Relaxed crystal structures

KSe (P-62m), relaxed in r2SCAN+rVV10:
{"group": "P-62m", "cell": {"a": 8.842, "c": 5.996}, "sites": [["K", "3f", 0.3146, 0, 0], ["K", "3g", 0.6489, 0, 0.5], ["Se", "2e", 0, 0, 0.2995], ["Se", "4h", "1/3", "2/3", 0.2019]]}

KLiSe (P4/nmm), relaxed in r2SCAN+rVV10:
{"group": "P4/nmm", "origin": 2, "cell": {"a": 4.47, "c": 7.179}, "sites": [["K", "2c", 0.25, 0.25, 0.6599], ["Li", "2a", 0.75, 0.25, 0], ["Se", "2c", 0.25, 0.25, 0.193]]}

KYSe2 (R-3m), relaxed in r2SCAN+rVV10:
{"group": "R-3m", "cell": {"a": 4.179, "c": 22.659}, "sites": [["K", "3a", 0, 0, 0], ["Y", "3b", 0, 0, 0.5], ["Se", "6c", 0, 0, 0.236]]}

KInSe2 (R-3m), relaxed in r2SCAN+rVV10:
{"group": "R-3m", "cell": {"a": 4.052, "c": 22.667}, "sites": [["K", "3a", 0, 0, 0], ["In", "3b", 0, 0, 0.5], ["Se", "6c", 0, 0, 0.2332]]}

KIrSe2 (R-3m), relaxed in r2SCAN+rVV10:
{"group": "R-3m", "cell": {"a": 3.862, "c": 20.885}, "sites": [["K", "3a", 0, 0, 0], ["Ir", "3b", 0, 0, 0.5], ["Se", "6c", 0, 0, 0.2237]]}

KNaSe (P63/mmc), relaxed in r2SCAN+rVV10:
{"group": "P6_3/mmc", "cell": {"a": 4.923, "c": 7.799}, "sites": [["K", "2a", 0, 0, 0], ["Na", "2d", "1/3", "2/3", 0.75], ["Se", "2c", "1/3", "2/3", 0.25]]}

KNaSe (P-62m), relaxed in r2SCAN+rVV10:
{"group": "P-62m", "cell": {"a": 7.769, "c": 4.74}, "sites": [["K", "3g", 0.5736, 0, 0.5], ["Na", "3f", 0.2553, 0, 0], ["Se", "1b", 0, 0, 0.5], ["Se", "2c", "1/3", "2/3", 0]]}

KNaSe (P4/nmm), relaxed in r2SCAN+rVV10:
{"group": "P4/nmm", "origin": 2, "cell": {"a": 4.702, "c": 7.674}, "sites": [["K", "2c", 0.25, 0.25, 0.6474], ["Na", "2a", 0.75, 0.25, 0], ["Se", "2c", 0.25, 0.25, 0.2206]]}

CsKSe (P-62m), relaxed in r2SCAN+rVV10:
{"group": "P-62m", "cell": {"a": 8.627, "c": 5.259}, "sites": [["Cs", "3g", 0.5763, 0, 0.5], ["K", "3f", 0.2556, 0, 0], ["Se", "1b", 0, 0, 0.5], ["Se", "2c", "1/3", "2/3", 0]]}

CsKSe (Pnma), relaxed in r2SCAN+rVV10:
{"group": "Pnma", "cell": {"a": 8.774, "b": 5.34, "c": 9.619}, "sites": [["Cs", "4c", 0.014, 0.25, 0.6858], ["K", "4c", 0.1499, 0.25, 0.078], ["Se", "4c", 0.2768, 0.25, 0.3967]]}

KNbSe2 (P63/mmc), relaxed in r2SCAN+rVV10:
{"group": "P6_3/mmc", "cell": {"a": 3.608, "c": 15.99}, "sites": [["K", "2a", 0, 0, 0], ["Nb", "2d", "1/3", "2/3", 0.75], ["Se", "4f", "1/3", "2/3", 0.1489]]}
